Relaxed crystal structures

Ag4TeO5 (C2/c), relaxed in r2SCAN+rVV10:
{"group": "C2/c", "cell": {"a": 15.924, "b": 6.213, "c": 11.212, "beta": 105.2}, "sites": [["Ag", "4c", 0.25, 0.25, 0], ["Ag", "4e", 0, 0.0808, 0.25], ["Ag", "8f", 0.061, 0.2336, 0.0235], ["Ag", "8f", 0.0924, 0.3688, 0.7596], ["Ag", "8f", 0.1994, 0.115, 0.2283], ["Te", "8f", 0.1501, 0.272, 0.4986], ["O", "8f", 0.0557, 0.4278, 0.3961], ["O", "8f", 0.0904, 0.1429, 0.6078], ["O", "8f", 0.1244, 0.0256, 0.3925], ["O", "8f", 0.1819, 0.4856, 0.1078], ["O", "8f", 0.2366, 0.3722, 0.4054]]}

ThOTe (P4/nmm), relaxed in r2SCAN+rVV10:
{"group": "P4/nmm", "origin": 2, "cell": {"a": 4.129, "c": 7.642}, "sites": [["Th", "2c", 0.25, 0.25, 0.1674], ["Te", "2c", 0.25, 0.25, 0.6383], ["O", "2a", 0.75, 0.25, 0]]}

Th3O4Te2 (I4/mmm), relaxed in r2SCAN+rVV10:
{"group": "I4/mmm", "cell": {"a": 3.999, "c": 22.876}, "sites": [["Th", "2a", 0, 0, 0], ["Th", "4e", 0, 0, 0.381], ["Te", "4e", 0, 0, 0.1895], ["O", "8g", 0, 0.5, 0.0601]]}

UOTe (P4/nmm), relaxed in r2SCAN+rVV10:
{"group": "P4/nmm", "origin": 2, "cell": {"a": 4.031, "c": 7.469}, "sites": [["U", "2c", 0.25, 0.25, 0.1648], ["Te", "2c", 0.25, 0.25, 0.6343], ["O", "2a", 0.75, 0.25, 0]]}

Y2O2Te (I4/mmm), relaxed in r2SCAN+rVV10:
{"group": "I4/mmm", "cell": {"a": 3.911, "c": 12.387}, "sites": [["Y", "4e", 0, 0, 0.3373], ["Te", "2a", 0, 0, 0], ["O", "4d", 0, 0.5, 0.25]]}

Th9O10Te8 (I4/mmm), relaxed in r2SCAN+rVV10:
{"group": "I4/mmm", "cell": {"a": 4.09, "c": 67.81}, "sites": [["Th", "2a", 0, 0, 0], ["Th", "4e", 0, 0, 0.4606], ["Th", "4e", 0, 0, 0.116], ["Th", "4e", 0, 0, 0.3459], ["Th", "4e", 0, 0, 0.2309], ["Te", "4e", 0, 0, 0.0616], ["Te", "4e", 0, 0, 0.4063], ["Te", "4e", 0, 0, 0.1764], ["Te", "4e", 0, 0, 0.2914], ["O", "8g", 0, 0.5, 0.02], ["O", "8g", 0, 0.5, 0.1351], ["O", "4d", 0, 0.5, 0.25]]}

Th11O12Te10 (I4/mmm), relaxed in r2SCAN+rVV10:
{"group": "I4/mmm", "cell": {"a": 4.097, "c": 83.095}, "sites": [["Th", "2a", 0, 0, 0], ["Th", "4e", 0, 0, 0.4679], ["Th", "4e", 0, 0, 0.0943], ["Th", "4e", 0, 0, 0.3746], ["Th", "4e", 0, 0, 0.1877], ["Th", "4e", 0, 0, 0.2812], ["Te", "4e", 0, 0, 0.0502], ["Te", "4e", 0, 0, 0.4238], ["Te", "4e", 0, 0, 0.1435], ["Te", "4e", 0, 0, 0.3304], ["Te", "4e", 0, 0, 0.2369], ["O", "8g", 0, 0.5, 0.0163], ["O", "8g", 0, 0.5, 0.1098], ["O", "8g", 0, 0.5, 0.2033]]}

Th13O14Te12 (I4/mmm), relaxed in r2SCAN+rVV10:
{"group": "I4/mmm", "cell": {"a": 4.102, "c": 98.346}, "sites": [["Th", "2a", 0, 0, 0], ["Th", "4e", 0, 0, 0.4729], ["Th", "4e", 0, 0, 0.0794], ["Th", "4e", 0, 0, 0.3943], ["Th", "4e", 0, 0, 0.1582], ["Th", "4e", 0, 0, 0.3156], ["Th", "4e", 0, 0, 0.2369], ["Te", "4e", 0, 0, 0.0423], ["Te", "4e", 0, 0, 0.4358], ["Te", "4e", 0, 0, 0.1209], ["Te", "4e", 0, 0, 0.3571], ["Te", "4e", 0, 0, 0.1997], ["Te", "4e", 0, 0, 0.2784], ["O", "8g", 0, 0.5, 0.0137], ["O", "8g", 0, 0.5, 0.0925], ["O", "8g", 0, 0.5, 0.1713], ["O", "4d", 0, 0.5, 0.25]]}

Th13O14Te12 (P4/nmm), relaxed in r2SCAN+rVV10:
{"group": "P4/nmm", "origin": 2, "cell": {"a": 4.103, "c": 98.311}, "sites": [["Th", "2c", 0.25, 0.25, 0.0139], ["Th", "2c", 0.25, 0.25, 0.0933], ["Th", "2c", 0.25, 0.25, 0.172], ["Th", "2c", 0.25, 0.25, 0.2507], ["Th", "2c", 0.25, 0.25, 0.3295], ["Th", "2c", 0.25, 0.25, 0.4082], ["Th", "2c", 0.25, 0.25, 0.4869], ["Th", "2c", 0.25, 0.25, 0.959], ["Th", "2c", 0.25, 0.25, 0.8805], ["Th", "2c", 0.25, 0.25, 0.8017], ["Th", "2c", 0.25, 0.25, 0.723], ["Th", "2c", 0.25, 0.25, 0.6443], ["Th", "2c", 0.25, 0.25, 0.5656], ["Te", "2c", 0.25, 0.25, 0.0562], ["Te", "2c", 0.25, 0.25, 0.1348], ["Te", "2c", 0.25, 0.25, 0.2135], ["Te", "2c", 0.25, 0.25, 0.2922], ["Te", "2c", 0.25, 0.25, 0.371], ["Te", "2c", 0.25, 0.25, 0.4497], ["Te", "2c", 0.25, 0.25, 0.9219], ["Te", "2c", 0.25, 0.25, 0.8432], ["Te", "2c", 0.25, 0.25, 0.7645], ["Te", "2c", 0.25, 0.25, 0.6858], ["Te", "2c", 0.25, 0.25, 0.6071], ["Te", "2c", 0.25, 0.25, 0.5284], ["O", "2a", 0.75, 0.25, 0], ["O", "2b", 0.75, 0.25, 0.5], ["O", "4f", 0.75, 0.25, 0.0276], ["O", "4f", 0.75, 0.25, 0.1064], ["O", "4f", 0.75, 0.25, 0.1851], ["O", "4f", 0.75, 0.25, 0.2639], ["O", "4f", 0.75, 0.25, 0.3426], ["O", "4f", 0.75, 0.25, 0.4213]]}

Th13O14Te12 (P-3m1), relaxed in r2SCAN+rVV10:
{"group": "P-3m1", "cell": {"a": 4.13, "c": 65.21}, "sites": [["Th", "1a", 0, 0, 0], ["Th", "2d", "1/3", "2/3", 0.0476], ["Th", "2d", "1/3", "2/3", 0.1584], ["Th", "2d", "1/3", "2/3", 0.794], ["Th", "2d", "1/3", "2/3", 0.6832], ["Th", "2c", 0, 0, 0.3645], ["Th", "2d", "1/3", "2/3", 0.5238], ["Te", "2d", "1/3", "2/3", 0.922], ["Te", "2c", 0, 0, 0.1279], ["Te", "2c", 0, 0, 0.2365], ["Te", "2d", "1/3", "2/3", 0.2864], ["Te", "2d", "1/3", "2/3", 0.395], ["Te", "2c", 0, 0, 0.4457], ["O", "2d", "1/3", "2/3", 0.0116], ["O", "2c", 0, 0, 0.036], ["O", "2d", "1/3", "2/3", 0.83], ["O", "2d", "1/3", "2/3", 0.1944], ["O", "2c", 0, 0, 0.3285], ["O", "2d", "1/3", "2/3", 0.6472], ["O", "2d", "1/3", "2/3", 0.4878]]}
